Relaxed point defects in InAsSe3 (Cmc21)

Each is one defect in a periodic cell, named by the atoms that it adds and removes. Nearby atoms may have rearranged, and its site needn't be the most stable one. Unless it was free, the lattice is the bulk crystal's, which may come from another functional.

One interstitial H atom (As10HIn10Se30, charge +1), loosely relaxed in r2SCAN+rVV10:
51
Lattice="7.7105 0 -6.597 5.7829 9.7066 0 5.7829 -9.7066 6.597" pbc="T T T"
As 11.621 6.84 -6.412
Se 9.598 4.822 -5.336
H 8.634 0.314 -4.431
Se 9.641 -1.643 -4.289
Se 11.575 8.11 -4.326
Se 7.789 1.557 -4.088
Se 11.582 1.498 -4.05
In 11.598 -3.158 -3.096
In 9.657 6.582 -3.11
In 13.507 6.565 -3.101
As 9.665 2.888 -3.015
As 13.434 2.87 -3.04
As 5.379 2.965 -2.953
Se 7.766 4.886 -2.055
Se 9.685 -4.828 -2.042
Se 11.608 4.88 -2.037
Se 3.85 -1.518 -0.868
Se 7.706 -1.513 -0.853
Se 11.577 -1.525 -0.853
Se 15.431 -1.532 -0.881
Se 5.668 1.626 -0.911
Se 9.625 1.61 -0.9
Se 13.469 1.615 -0.911
Se 17.307 1.61 -0.912
As 7.752 6.798 0.134
In 13.461 -6.551 0.195
As 9.678 -2.865 0.182
As 5.802 -2.847 0.175
As 13.541 -2.839 0.177
In 7.66 3.128 0.208
In 9.601 -6.58 0.258
In 3.787 3.118 0.331
In 11.536 3.15 0.255
Se 7.683 -4.852 1.242
Se 11.534 -4.873 1.232
Se 5.759 4.845 1.247
Se 9.597 4.847 1.242
Se 5.753 -1.577 2.314
Se 9.634 -1.605 2.33
Se 13.503 -1.582 2.307
Se 9.551 -8.192 2.53
Se 7.688 1.508 2.49
Se 11.512 1.498 2.486
In 7.687 -3.1 3.433
As 7.51 -6.853 3.541
In 11.596 -3.133 3.464
As 9.515 2.858 3.536
Se 5.854 -4.836 4.541
Se 9.699 -4.923 4.559
Se 7.658 -8.098 5.67
Se 11.567 -1.54 5.73

One interstitial H atom (As10HIn10Se30, charge -1), loosely relaxed in r2SCAN+rVV10:
51
Lattice="7.7105 0 -6.597 5.7829 9.7066 0 5.7829 -9.7066 6.597" pbc="T T T"
As 11.572 6.873 -6.381
Se 9.598 4.856 -5.345
Se 9.636 -1.576 -4.282
Se 7.209 1.406 -4.333
Se 11.921 1.502 -4.244
Se 11.486 8.061 -4.199
In 11.582 -3.048 -3.092
As 9.528 1.508 -3.104
As 5.628 2.848 -3.13
As 13.498 2.934 -3.084
H 9.437 3.04 -3.134
In 9.629 6.473 -3.07
In 13.508 6.634 -3.067
Se 9.699 -4.737 -2.045
Se 7.705 4.907 -2.041
Se 11.631 4.887 -2.045
Se 5.749 1.646 -0.968
Se 17.322 1.696 -0.979
Se 13.486 1.654 -0.942
Se 3.852 -1.537 -0.849
Se 7.7 -1.479 -0.825
Se 11.563 -1.456 -0.823
Se 15.415 -1.464 -0.781
Se 9.604 1.565 -0.658
In 9.607 -6.493 0.196
As 5.813 -2.877 0.181
As 9.685 -2.789 0.212
As 13.532 -2.834 0.231
In 3.837 3.197 0.233
In 7.663 3.223 0.164
In 11.561 3.217 0.186
As 7.731 6.816 0.159
In 13.454 -6.509 0.25
Se 11.519 -4.798 1.248
Se 5.763 4.901 1.249
Se 9.613 4.917 1.228
Se 7.691 -4.827 1.269
Se 5.801 -1.581 2.328
Se 13.483 -1.599 2.381
Se 9.627 -1.545 2.356
Se 9.501 -8.141 2.46
Se 7.758 1.612 2.457
Se 11.566 1.588 2.493
In 7.711 -3.071 3.531
In 11.553 -3.098 3.546
As 9.576 2.954 3.496
As 7.608 -6.79 3.553
Se 5.802 -4.746 4.569
Se 9.631 -4.741 4.577
Se 7.689 -8.057 5.707
Se 11.546 -1.48 5.793

One interstitial H atom (As10HIn10Se30, atomic moments summing to 0.6 μB), loosely relaxed in r2SCAN+rVV10:
51
Lattice="7.7105 0 -6.597 5.7829 9.7066 0 5.7829 -9.7066 6.597" pbc="T T T"
As 11.58 6.813 -6.377
Se 9.606 4.859 -5.343
Se 9.633 -1.59 -4.267
Se 11.554 8.091 -4.25
Se 7.732 1.488 -4.077
Se 11.566 1.512 -4.099
In 11.566 -3.147 -3.138
As 9.561 2.848 -3.054
As 5.699 2.853 -3.061
As 13.416 2.866 -3.06
In 13.523 6.581 -3.081
In 9.663 6.583 -3.045
Se 9.699 -4.84 -2.037
Se 7.771 4.885 -2.034
Se 11.628 4.881 -2.04
Se 15.435 -1.564 -0.897
Se 11.597 -1.544 -0.89
Se 5.754 1.619 -0.915
Se 9.625 1.62 -0.912
Se 13.488 1.612 -0.916
Se 17.321 1.596 -0.932
Se 3.895 -1.523 -0.781
Se 7.737 -1.522 -0.829
As 13.574 -2.989 -0.03
In 9.634 -6.556 0.244
As 5.854 -2.864 0.215
As 9.733 -2.86 0.174
In 3.826 3.147 0.25
In 7.682 3.146 0.24
In 11.558 3.141 0.231
As 7.739 6.852 0.204
In 13.466 -6.626 0.285
Se 9.637 4.841 1.248
Se 7.695 -4.869 1.255
Se 11.567 -4.847 1.251
Se 5.771 4.849 1.259
Se 9.674 -1.597 2.313
Se 5.796 -1.612 2.352
Se 9.711 -8.184 2.469
Se 7.693 1.516 2.491
Se 11.517 1.484 2.466
Se 13.487 -1.461 2.558
In 7.775 -3.145 3.437
As 7.545 -6.882 3.536
In 11.58 -3.14 3.539
As 9.568 2.832 3.534
H 13.446 -0.646 3.795
Se 5.866 -4.805 4.642
Se 9.686 -4.849 4.558
Se 7.679 -8.103 5.674
Se 11.529 -1.54 5.816

One interstitial S atom (As10In10SSe30, charge -2), loosely relaxed in r2SCAN+rVV10:
51
Lattice="7.7105 0 -6.597 5.7829 9.7066 0 5.7829 -9.7066 6.597" pbc="T T T"
As 11.642 6.931 -6.392
Se 9.609 5.031 -5.427
Se 11.626 8.259 -4.258
Se 9.638 -1.577 -4.2
Se 7.729 1.581 -4.213
Se 11.459 1.598 -4.143
As 9.503 3.032 -3.237
As 5.799 2.945 -3.1
In 9.699 6.743 -3.107
In 11.543 -3.216 -3.045
As 13.207 2.905 -2.967
In 13.464 6.64 -2.996
Se 7.786 4.995 -2.053
Se 9.621 -4.824 -2.036
Se 11.495 5.109 -1.977
Se 9.557 1.819 -1.162
Se 17.291 1.488 -0.967
Se 5.804 1.682 -0.963
Se 15.438 -1.512 -0.868
Se 13.375 1.571 -0.879
Se 11.464 -1.536 -0.836
Se 2.075 1.657 -0.783
Se 7.719 -1.498 -0.717
Se 3.885 -1.422 -0.742
In 9.623 -6.585 0.139
In 13.423 -6.603 0.076
As 13.613 -2.929 0.142
As 5.777 -2.889 0.248
As 9.672 -2.927 0.184
In 7.665 3.246 0.201
As 7.749 6.948 0.24
In 3.907 3.281 0.258
In 11.5 2.911 0.528
Se 7.668 -4.934 1.248
Se 11.572 -4.885 1.206
Se 9.64 4.837 1.243
Se 5.771 4.954 1.312
S 9.676 0.912 1.471
Se 13.529 -1.558 2.26
Se 9.633 -1.802 2.444
Se 7.134 1.573 2.444
Se 9.808 -8.136 2.49
Se 5.739 -1.663 2.484
Se 12.108 1.483 2.756
As 9.424 2.344 3.16
In 7.715 -3.254 3.532
In 11.689 -3.075 3.525
As 7.938 -6.828 3.681
Se 5.825 -4.876 4.544
Se 9.821 -4.721 4.657
Se 11.642 -1.402 5.787

One interstitial S atom (As10In10SSe30), loosely relaxed in r2SCAN+rVV10:
51
Lattice="7.7105 0 -6.597 5.7829 9.7066 0 5.7829 -9.7066 6.597" pbc="T T T"
As 11.643 6.807 -6.365
Se 9.641 4.723 -5.295
Se 7.023 1.329 -4.703
Se 9.68 -1.63 -4.332
Se 11.526 8.004 -4.19
Se 11.756 1.478 -4.078
As 5.524 2.816 -3.158
In 11.619 -3.053 -3.09
In 13.555 6.605 -3.063
S 8.362 0.926 -2.997
As 13.49 2.899 -3.046
In 9.669 6.431 -3.04
As 9.767 2.676 -2.9
Se 7.765 4.779 -2.053
Se 9.736 -4.767 -2.034
Se 11.713 4.872 -1.989
Se 5.743 1.587 -0.993
Se 17.336 1.676 -1.036
Se 3.893 -1.563 -0.854
Se 13.535 1.655 -0.898
Se 7.749 -1.511 -0.768
Se 11.644 -1.477 -0.785
Se 15.468 -1.484 -0.758
Se 5.787 8.166 -0.788
Se 9.863 1.619 -0.677
In 13.5 -6.429 0.093
In 9.656 -6.522 0.202
As 5.861 -2.834 0.227
As 13.558 -2.814 0.245
In 7.712 3.101 0.183
As 7.812 6.741 0.171
As 9.739 -2.845 0.256
In 3.871 3.107 0.265
In 11.684 3.277 0.325
Se 9.623 4.883 1.249
Se 7.789 -4.792 1.311
Se 11.557 -4.839 1.26
Se 5.813 4.822 1.26
Se 9.688 -1.571 2.386
Se 13.526 -1.648 2.427
Se 5.836 -1.548 2.351
Se 9.461 -8.192 2.465
Se 7.749 1.53 2.47
Se 11.594 1.558 2.497
As 9.538 2.94 3.463
As 7.61 -6.843 3.572
In 11.594 -3.156 3.57
In 7.768 -3.057 3.566
Se 5.84 -4.742 4.526
Se 9.7 -4.831 4.6
Se 7.699 -8.109 5.7

One interstitial S atom (As10In10SSe30, charge +2), loosely relaxed in r2SCAN+rVV10:
51
Lattice="7.7105 0 -6.597 5.7829 9.7066 0 5.7829 -9.7066 6.597" pbc="T T T"
Se 9.605 4.761 -5.316
Se 9.515 -1.653 -4.153
Se 11.55 7.88 -4.174
Se 11.495 1.445 -4.081
Se 7.624 1.492 -4.061
As 5.681 3.05 -3.218
In 11.553 -3.149 -3.026
As 9.525 2.729 -2.993
As 13.392 2.731 -3.042
In 9.608 6.354 -3.009
In 13.5 6.478 -2.889
Se 9.706 -4.906 -2.013
Se 5.134 -0.293 -2.014
Se 7.662 4.806 -1.972
Se 11.608 4.759 -1.949
Se 13.457 1.529 -0.95
Se 9.588 1.502 -0.871
Se 17.306 1.519 -0.917
S 4.075 -1.734 -0.761
Se 15.377 -1.567 -0.769
Se 7.784 -1.6 -0.695
Se 11.573 -1.538 -0.748
Se 5.725 1.746 -0.721
In 13.457 -6.685 0.203
In 9.597 -6.582 0.163
As 17.21 -3.005 0.158
As 5.918 -3.042 0.322
As 9.68 -2.878 0.302
As 13.5 -2.887 0.287
In 3.661 3.044 0.251
In 11.546 3.027 0.292
In 7.85 3.138 0.381
As 7.339 6.73 0.395
Se 7.696 -4.941 1.306
Se 9.704 4.819 1.309
Se 5.854 4.911 1.265
Se 11.578 -4.985 1.376
Se 9.605 -8.105 2.378
Se 5.754 -1.669 2.387
Se 9.615 -1.609 2.406
Se 13.543 -1.642 2.455
Se 7.718 1.441 2.518
Se 11.581 1.419 2.524
As 7.592 -6.903 3.546
In 7.683 -3.179 3.533
In 11.564 -3.061 3.57
As 9.569 2.786 3.564
Se 5.802 -4.881 4.622
Se 9.656 -4.814 4.593
Se 7.652 -8.245 5.652
Se 11.416 -1.553 5.896

One interstitial S atom (As10In10SSe30, charge -1, atomic moments summing to 0.7 μB), relaxed in r2SCAN+rVV10:
51
Lattice="7.7105 0 -6.597 5.7829 9.7066 0 5.7829 -9.7066 6.597" pbc="T T T"
As 11.63 6.874 -6.401
Se 9.616 4.958 -5.409
Se 11.599 8.186 -4.259
Se 9.645 -1.564 -4.215
Se 7.73 1.553 -4.177
Se 11.459 1.576 -4.115
As 9.503 2.972 -3.155
In 11.558 -3.175 -3.051
As 5.791 2.906 -3.096
In 9.678 6.683 -3.11
As 13.18 2.955 -3.004
In 13.486 6.649 -3.007
Se 9.627 -4.792 -2.032
Se 7.79 4.952 -2.039
Se 11.54 5.013 -1.982
Se 17.309 1.502 -0.954
Se 5.8 1.66 -0.959
Se 9.579 1.775 -1.038
Se 15.422 -1.516 -0.851
Se 2.023 1.631 -0.887
Se 13.388 1.635 -0.939
Se 11.516 -1.532 -0.816
Se 3.886 -1.443 -0.777
Se 7.736 -1.481 -0.728
In 9.639 -6.588 0.138
In 13.458 -6.595 0.1
As 9.692 -2.949 0.196
As 13.582 -2.917 0.157
In 3.873 3.209 0.245
In 7.638 3.265 0.214
As 7.749 6.943 0.23
As 5.814 -2.826 0.25
In 11.545 3.121 0.385
Se 7.73 -4.877 1.249
Se 11.581 -4.889 1.205
Se 9.618 4.846 1.268
Se 5.735 4.952 1.296
S 9.617 0.97 1.746
Se 13.516 -1.59 2.298
Se 5.769 -1.629 2.425
Se 7.194 1.602 2.404
Se 9.78 -8.151 2.481
Se 9.667 -1.846 2.455
Se 12.061 1.522 2.534
As 9.404 2.522 3.295
In 11.684 -3.142 3.526
As 7.917 -6.807 3.585
In 7.715 -3.22 3.561
Se 5.828 -4.843 4.542
Se 9.777 -4.793 4.643
Se 11.621 -1.455 5.768

One interstitial S atom (As10In10SSe30, charge +1, atomic moments summing to 0.7 μB), loosely relaxed in r2SCAN+rVV10:
51
Lattice="7.7105 0 -6.597 5.7829 9.7066 0 5.7829 -9.7066 6.597" pbc="T T T"
As 11.648 6.803 -6.366
Se 9.648 4.75 -5.29
Se 6.996 1.366 -4.701
Se 9.675 -1.648 -4.32
Se 11.548 8.01 -4.217
Se 11.742 1.471 -4.051
In 11.623 -3.047 -3.079
S 8.376 0.881 -3.078
As 5.472 2.863 -3.099
In 13.553 6.587 -3.051
As 13.501 2.905 -3.033
In 9.672 6.457 -3.05
As 9.783 2.675 -2.91
Se 9.743 -4.787 -2.027
Se 7.772 4.811 -2.031
Se 11.691 4.845 -1.997
Se 5.747 1.594 -0.983
Se 17.357 1.69 -1.018
Se 3.889 -1.56 -0.863
Se 13.536 1.647 -0.894
Se 7.724 -1.519 -0.771
Se 11.643 -1.478 -0.783
Se 15.488 -1.486 -0.781
Se 5.828 8.143 -0.801
Se 9.835 1.609 -0.699
In 13.512 -6.402 0.098
As 7.806 6.743 0.146
In 9.655 -6.529 0.215
As 5.849 -2.845 0.229
As 9.748 -2.848 0.246
As 13.576 -2.797 0.241
In 7.71 3.108 0.187
In 3.868 3.108 0.288
In 11.679 3.257 0.324
Se 7.78 -4.804 1.305
Se 11.556 -4.82 1.254
Se 5.813 4.823 1.27
Se 9.629 4.845 1.275
Se 5.831 -1.542 2.338
Se 9.687 -1.577 2.376
Se 13.54 -1.629 2.41
Se 9.459 -8.181 2.5
Se 7.747 1.529 2.472
Se 11.578 1.552 2.515
In 11.604 -3.152 3.539
In 7.759 -3.057 3.54
As 9.54 2.935 3.454
As 7.595 -6.84 3.59
Se 5.845 -4.748 4.516
Se 9.71 -4.857 4.593
Se 7.699 -8.101 5.72

One interstitial Cl atom (As10ClIn10Se30, charge -1), loosely relaxed in r2SCAN+rVV10:
51
Lattice="7.7105 0 -6.597 5.7829 9.7066 0 5.7829 -9.7066 6.597" pbc="T T T"
As 11.598 6.848 -6.4
Se 9.63 5.029 -5.44
Se 11.602 8.183 -4.275
Se 9.622 -1.577 -4.229
Se 7.734 1.555 -4.163
Se 11.566 1.563 -4.15
As 9.561 3.056 -3.272
In 11.555 -3.112 -3.067
In 13.477 6.576 -3.068
In 9.682 6.688 -3.103
As 5.725 2.829 -3.041
As 13.396 2.871 -3.028
Se 9.676 -4.877 -2.024
Se 7.816 4.908 -2.049
Se 11.543 4.976 -2.028
Se 9.622 1.816 -1.205
Se 15.43 -1.527 -0.854
Se 5.809 1.578 -0.915
Se 13.447 1.567 -0.911
Se 17.319 1.581 -0.92
Se 7.716 -1.572 -0.785
Se 11.48 -1.559 -0.835
Se 3.881 -1.463 -0.78
Se 1.946 1.594 -0.844
In 13.477 -6.565 0.224
As 5.805 -2.858 0.232
As 13.57 -2.854 0.208
In 3.875 3.149 0.237
In 7.706 3.151 0.231
As 7.743 6.903 0.23
In 9.611 -6.631 0.27
As 9.683 -2.952 0.252
In 11.537 3.103 0.255
Cl 9.676 0.457 1.008
Se 7.683 -4.937 1.252
Se 11.561 -4.901 1.259
Se 9.624 4.804 1.293
Se 5.781 4.871 1.273
Se 13.462 -1.577 2.315
Se 5.812 -1.631 2.413
Se 9.668 -8.229 2.542
Se 9.624 -1.909 2.531
Se 7.553 1.584 2.556
Se 11.698 1.563 2.603
As 7.699 -6.862 3.623
In 7.679 -3.302 3.58
In 11.66 -3.219 3.575
As 9.53 2.877 3.566
Se 5.773 -4.899 4.564
Se 9.752 -4.871 4.675
Se 11.642 -1.495 5.765

One interstitial Cl atom (As10ClIn10Se30, charge +1), loosely relaxed in r2SCAN+rVV10:
51
Lattice="7.7105 0 -6.597 5.7829 9.7066 0 5.7829 -9.7066 6.597" pbc="T T T"
As 11.679 6.743 -6.404
Se 9.651 4.78 -5.359
Se 11.701 8.016 -4.279
Se 7.622 1.508 -3.97
Se 11.615 1.466 -3.955
Cl 9.632 -1.724 -3.444
In 9.704 6.427 -3.208
As 5.662 2.846 -2.962
As 9.477 2.819 -2.951
In 11.678 -3.37 -2.94
As 13.384 2.822 -2.95
In 13.424 6.4 -2.924
Se 9.683 -4.915 -1.965
Se 11.583 4.714 -1.932
Se 7.785 4.881 -1.929
Se 4.072 -1.59 -1.113
Se 9.521 1.546 -0.865
Se 13.445 1.53 -0.868
Se 17.367 1.472 -0.898
Se 15.428 -1.551 -0.767
Se 1.981 1.519 -0.776
Se 5.778 1.602 -0.836
Se 7.629 -1.618 -0.735
Se 11.575 -1.623 -0.739
As 7.768 7.299 -0.005
In 9.664 -6.739 0.224
In 13.465 -6.697 0.298
As 5.743 -2.924 0.263
As 9.706 -2.917 0.25
As 13.579 -2.908 0.261
In 11.45 3.006 0.287
In 7.672 3.163 0.34
In 3.908 3.061 0.408
Se 1.903 -0.133 1.006
Se 11.541 -4.964 1.224
Se 9.612 4.782 1.334
Se 5.772 4.89 1.307
Se 7.688 -5.128 1.423
Se 5.642 -1.664 2.391
Se 9.622 -1.653 2.352
Se 13.513 -1.687 2.369
Se 9.655 -8.246 2.526
Se 7.72 1.449 2.527
Se 11.578 1.417 2.503
As 7.636 -6.761 3.323
In 11.563 -3.336 3.418
As 9.561 2.735 3.545
In 7.713 -3.088 3.583
Se 5.922 -4.945 4.629
Se 9.622 -4.916 4.593
Se 11.503 -1.6 5.453

One interstitial Cl atom (As10ClIn10Se30, charge +3), loosely relaxed in r2SCAN+rVV10:
51
Lattice="7.7105 0 -6.597 5.7829 9.7066 0 5.7829 -9.7066 6.597" pbc="T T T"
As 11.664 6.861 -6.412
Se 9.677 4.933 -5.38
Se 9.594 -1.412 -4.335
Se 11.486 8.201 -4.329
Se 7.691 1.538 -4.066
Se 11.533 1.574 -4.078
In 11.525 -2.859 -3.182
In 9.562 6.695 -3.214
In 13.435 6.728 -3.229
As 5.703 2.856 -3.052
As 9.523 2.907 -3.051
As 13.164 3.068 -3.037
Se 9.608 -4.579 -2.06
Se 7.786 4.943 -2.067
Se 11.621 4.861 -2.087
Se 15.566 -1.489 -0.999
Se 13.412 1.619 -1.013
Se 5.77 1.675 -0.952
Se 3.861 -1.448 -0.891
Se 7.652 -1.447 -0.93
Se 9.566 1.671 -0.923
Se 11.378 -1.422 -0.835
Se 17.379 1.92 -0.775
As 9.457 -2.956 -0.112
In 9.485 -6.602 0.176
As 5.766 -2.764 0.156
In 11.513 3.131 0.205
In 7.685 3.276 0.175
As 7.738 6.96 0.195
As 13.051 -2.812 0.311
In 3.84 3.155 0.267
In 13.598 -6.471 0.402
Se 7.701 -4.86 1.162
Se 11.616 -4.617 1.207
Se 5.762 4.905 1.229
Se 9.671 4.883 1.307
Cl 7.632 1.748 2.165
Se 9.652 -1.745 2.317
Se 5.838 -1.54 2.286
Se 13.311 -1.493 2.32
Se 9.601 -8.17 2.478
Se 11.506 1.641 2.572
In 7.688 -3.264 3.394
As 9.884 3.269 3.516
As 7.751 -6.879 3.59
In 11.552 -3.139 3.634
Se 9.218 -0.17 4.171
Se 5.673 -4.818 4.547
Se 9.625 -4.841 4.595
Se 7.689 -8.081 5.706
Se 11.631 -1.455 5.793

One interstitial Cl atom (As10ClIn10Se30, charge +5), loosely relaxed in r2SCAN+rVV10:
51
Lattice="7.7105 0 -6.597 5.7829 9.7066 0 5.7829 -9.7066 6.597" pbc="T T T"
As 11.637 6.882 -6.368
Se 9.643 0.359 -5.475
Se 9.596 4.855 -5.25
Se 11.627 8.075 -4.255
Se 7.841 1.379 -4.225
Se 11.416 1.519 -4.07
Cl 9.578 -2.007 -3.763
In 11.621 -3.415 -3.059
In 9.64 6.637 -3.124
As 9.612 2.874 -2.958
As 13.881 2.713 -2.877
As 5.423 2.859 -2.869
In 13.32 6.38 -2.942
Se 11.433 4.721 -2
Se 9.51 -5.143 -1.939
Se 7.729 4.987 -1.891
Se 11.511 -1.675 -0.878
Se 9.619 1.481 -0.934
Se 17.5 1.472 -0.859
Se 3.891 -1.603 -0.787
Se 7.625 -1.598 -0.816
Se 15.463 -1.537 -0.796
Se 13.577 1.465 -0.834
Se 5.656 1.585 -0.791
Se 1.993 1.73 -0.793
Se 5.849 8.105 -0.818
As 7.733 6.474 0.036
As 9.64 -2.876 0.193
As 13.545 -2.87 0.241
In 11.526 3.011 0.156
In 13.435 -6.463 0.288
As 5.712 -2.877 0.26
In 7.716 2.888 0.341
In 9.769 -6.792 0.352
In 3.915 3.349 0.383
Se 11.517 -4.901 1.285
Se 9.584 4.706 1.283
Se 5.915 4.814 1.339
Se 7.689 -5.171 1.44
Se 9.584 -1.648 2.294
Se 13.474 -1.571 2.32
Se 5.594 -1.62 2.376
Se 11.596 1.422 2.464
Se 9.6 -8.287 2.614
Se 7.856 1.295 2.628
As 7.554 -6.74 3.297
In 11.571 -3.117 3.451
In 7.611 -2.994 3.498
As 9.72 2.661 3.591
Se 9.765 -4.976 4.535
Se 5.909 -4.915 4.573

One interstitial Cl atom (As10ClIn10Se30, atomic moments summing to 0.6 μB), loosely relaxed in r2SCAN+rVV10:
51
Lattice="7.7105 0 -6.597 5.7829 9.7066 0 5.7829 -9.7066 6.597" pbc="T T T"
As 11.658 6.762 -6.415
Se 9.648 4.745 -5.328
Se 11.704 7.993 -4.265
Se 7.616 1.5 -3.968
Se 11.637 1.451 -3.949
Cl 9.645 -1.816 -3.427
In 9.68 6.431 -3.193
As 9.483 2.817 -2.952
As 5.669 2.851 -2.966
In 11.704 -3.401 -2.934
As 13.395 2.819 -2.921
In 13.422 6.352 -2.935
Se 9.697 -4.932 -1.954
Se 7.762 4.836 -1.966
Se 11.559 4.715 -1.941
Se 3.962 -1.556 -1.192
Se 1.965 1.541 -0.882
Se 17.324 1.5 -0.867
Se 11.633 -1.636 -0.776
Se 15.442 -1.559 -0.783
Se 13.447 1.533 -0.818
Se 5.777 1.598 -0.843
Se 9.548 1.552 -0.846
Se 7.651 -1.639 -0.737
As 7.786 7.409 0.006
As 9.659 -2.928 0.227
As 13.551 -2.907 0.246
In 9.615 -6.675 0.265
In 13.472 -6.699 0.292
As 5.848 -2.994 0.294
In 11.481 3.034 0.34
In 7.68 3.168 0.338
In 3.883 3.048 0.387
Se 1.934 -0.102 1.044
Se 11.549 -4.961 1.238
Se 7.641 -4.883 1.307
Se 5.761 4.833 1.313
Se 9.62 4.786 1.344
Se 9.627 -1.651 2.326
Se 13.508 -1.683 2.342
Se 5.679 -1.704 2.393
Se 9.658 -8.238 2.514
Se 7.703 1.44 2.53
Se 11.585 1.422 2.526
As 7.65 -6.814 3.416
In 11.565 -3.305 3.42
In 7.74 -3.129 3.564
As 9.549 2.721 3.562
Se 5.931 -4.976 4.634
Se 9.636 -4.904 4.585
Se 11.454 -1.572 5.463

One interstitial Cl atom (As10ClIn10Se30, charge +2, atomic moments summing to 0.7 μB), loosely relaxed in r2SCAN+rVV10:
51
Lattice="7.7105 0 -6.597 5.7829 9.7066 0 5.7829 -9.7066 6.597" pbc="T T T"
Se 9.641 4.928 -5.355
Se 9.588 -1.404 -4.356
Se 11.489 8.198 -4.335
Se 11.526 1.582 -4.063
Se 7.675 1.538 -4.046
In 11.525 -2.863 -3.21
In 9.584 6.691 -3.178
In 13.453 6.735 -3.213
As 5.659 2.869 -3.039
As 9.505 2.895 -3.033
As 13.169 3.08 -3.034
Se 9.64 -4.599 -2.093
Se 7.772 4.937 -2.065
Se 11.617 4.881 -2.078
Se 15.375 -1.517 -0.955
Se 13.442 1.675 -0.999
Se 7.69 -1.456 -0.921
Se 3.855 -1.447 -0.896
Se 11.479 -1.441 -0.865
Se 5.753 1.665 -0.917
Se 9.567 1.673 -0.898
Se 17.358 1.873 -0.808
As 9.587 -2.985 -0.108
As 5.801 -2.756 0.145
As 17.366 -2.831 0.161
As 13.326 -2.748 0.234
In 11.519 3.155 0.218
In 7.651 3.281 0.179
As 7.715 6.96 0.174
In 9.534 -6.565 0.277
In 3.814 3.151 0.264
In 13.536 -6.47 0.412
Se 7.667 -4.831 1.181
Se 11.5 -4.791 1.229
Se 5.719 4.947 1.215
Se 9.65 4.866 1.304
Cl 7.554 1.758 2.178
Se 9.662 -1.765 2.304
Se 5.836 -1.523 2.263
Se 13.368 -1.508 2.308
Se 9.587 -8.194 2.526
Se 11.553 1.645 2.562
In 7.68 -3.209 3.427
In 11.565 -3.174 3.537
As 9.888 3.246 3.522
As 7.74 -6.84 3.601
Se 9.353 -0.113 4.104
Se 5.663 -4.84 4.545
Se 9.617 -4.84 4.603
Se 7.654 -8.067 5.717
Se 11.604 -1.477 5.739

One interstitial Cl atom (As10ClIn10Se30, charge +4, atomic moments summing to 0.7 μB), relaxed in r2SCAN+rVV10:
51
Lattice="7.7105 0 -6.597 5.7829 9.7066 0 5.7829 -9.7066 6.597" pbc="T T T"
As 11.628 6.8 -6.363
Se 9.415 0.224 -5.67
Se 9.635 4.823 -5.246
Se 11.678 8.033 -4.262
Se 7.93 1.39 -4.236
Se 11.614 1.482 -3.961
Cl 9.613 -1.917 -3.774
In 9.681 6.599 -3.135
In 11.623 -3.377 -2.99
As 9.757 2.789 -2.965
As 13.602 2.749 -2.912
As 5.403 2.85 -2.891
In 13.421 6.397 -2.915
Se 11.523 4.736 -1.966
Se 9.651 -4.965 -1.926
Se 7.759 4.946 -1.901
Se 9.626 1.456 -0.908
Se 17.457 1.511 -0.857
Se 3.879 -1.635 -0.807
Se 7.642 -1.578 -0.783
Se 11.543 -1.6 -0.819
Se 15.469 -1.532 -0.762
Se 5.668 1.533 -0.84
Se 13.513 1.497 -0.826
As 7.742 6.44 0.011
As 9.683 -2.87 0.215
In 11.491 3.018 0.215
In 9.706 -6.737 0.285
In 13.446 -6.449 0.269
As 5.727 -2.881 0.258
As 13.549 -2.834 0.262
In 7.697 2.885 0.319
In 3.926 3.198 0.449
Se 11.516 -4.893 1.28
Se 9.57 4.729 1.292
Se 5.889 4.793 1.337
Se 7.671 -5.11 1.418
Se 9.619 -1.618 2.349
Se 5.59 -1.624 2.378
Se 13.494 -1.59 2.365
Se 11.55 1.454 2.487
Se 9.59 -8.265 2.55
Se 7.732 1.338 2.612
As 7.533 -6.704 3.279
In 11.564 -3.184 3.438
In 7.636 -2.958 3.506
As 9.584 2.705 3.591
Se 9.754 -5.026 4.559
Se 5.951 -4.881 4.569
Se 11.586 -1.684 5.716
Se 7.763 -7.975 5.766

One interstitial O atom (As10In10OSe30, charge -2), loosely relaxed in r2SCAN+rVV10:
51
Lattice="7.7105 0 -6.597 5.7829 9.7066 0 5.7829 -9.7066 6.597" pbc="T T T"
As 11.653 6.898 -6.384
Se 9.617 4.942 -5.423
Se 9.614 -1.605 -4.235
Se 11.511 1.534 -4.165
Se 7.694 1.56 -4.215
Se 11.583 8.154 -4.239
As 9.519 2.92 -3.194
In 11.549 -3.171 -3.057
As 5.781 2.957 -3.068
In 9.663 6.582 -3.105
As 13.286 2.79 -2.955
In 13.477 6.546 -3.041
Se 9.646 -4.805 -2.016
Se 7.758 4.928 -2.027
Se 11.542 4.971 -1.962
Se 9.601 1.609 -1.216
Se 5.81 1.648 -0.942
Se 17.293 1.55 -0.915
Se 3.873 -1.49 -0.801
Se 7.719 -1.52 -0.794
Se 11.535 -1.527 -0.833
Se 15.446 -1.522 -0.842
Se 13.356 1.591 -0.794
Se 2.048 1.659 -0.802
In 13.425 -6.583 0.108
In 9.632 -6.569 0.18
As 5.767 -2.898 0.221
As 9.663 -2.862 0.197
As 13.589 -2.914 0.154
As 7.76 6.858 0.211
In 3.929 3.247 0.255
In 7.814 2.934 0.359
In 11.4 2.954 0.454
Se 11.562 -4.855 1.237
Se 9.609 4.972 1.201
Se 7.663 -4.902 1.27
Se 5.841 4.852 1.286
O 9.628 1.925 1.458
Se 13.545 -1.584 2.295
Se 5.729 -1.625 2.406
Se 9.641 -1.562 2.353
Se 9.75 -8.138 2.517
Se 7.287 1.391 2.646
Se 11.939 1.439 2.747
As 9.517 2.574 3.165
In 7.748 -3.132 3.472
In 11.638 -3.051 3.493
As 7.814 -6.842 3.642
Se 5.855 -4.82 4.543
Se 9.777 -4.739 4.572
Se 11.595 -1.45 5.774
